Relaxed structures from a DFT study of gaseous Si(nPr)Cl2; name: dichloro(propyl)silicon

They can include metastable forms and fragments. An ion may have rearranged or come apart. Learned potentials proposed many of the starting structures.

The neutral form of Si(nPr)Cl2 (3 C, 2 Cl, 7 H and 1 Si atoms, doublet), relaxed in ωB97X-D3(BJ):
13
pbc="F F F"
Si -0.173 -0.295 2.373
C -0.065 0.114 -1.85
C 0.356 0.236 -0.386
C -0.649 -0.425 0.57
H 0.669 0.595 -2.517
H -1.043 0.594 -2.024
H -0.153 -0.942 -2.152
H 0.468 1.3 -0.117
H 1.349 -0.221 -0.244
H -0.762 -1.499 0.338
H -1.649 0.03 0.463
Cl -0.014 1.69 2.892
Cl 1.665 -1.176 2.655

The cation of Si(nPr)Cl2 (3 C, 2 Cl, 7 H and 1 Si atoms, charge +1, singlet), relaxed in ωB97X-D3(BJ):
13
pbc="F F F"
Si 1.064 0.385 -1.185
C -1.392 -0.078 0.019
C -0.29 -0.024 1.075
C 1.06 -0.448 0.444
H -1.548 -1.094 -0.374
H -1.154 0.582 -0.864
H -2.356 0.313 0.375
H -0.203 0.993 1.487
H -0.524 -0.692 1.917
H 1.938 -0.152 1.04
H 1.11 -1.535 0.266
Cl 1.026 -0.587 -2.89
Cl 1.27 2.336 -1.311

The anion of Si(nPr)Cl2 (3 C, 2 Cl, 7 H and 1 Si atoms, charge -1, singlet), relaxed in ωB97X-D3(BJ):
13
pbc="F F F"
Si -1.671 1.04 1.648
C 1.04 -0.537 -1.405
C 0.406 -0.352 -0.022
C -0.726 0.673 0.007
H 1.857 -1.281 -1.388
H 1.461 0.413 -1.78
H 0.293 -0.878 -2.143
H 1.18 -0.049 0.701
H 0.02 -1.32 0.339
H -1.516 0.386 -0.716
H -0.352 1.66 -0.334
Cl 0.122 1.317 2.924
Cl -2.114 -1.071 2.168
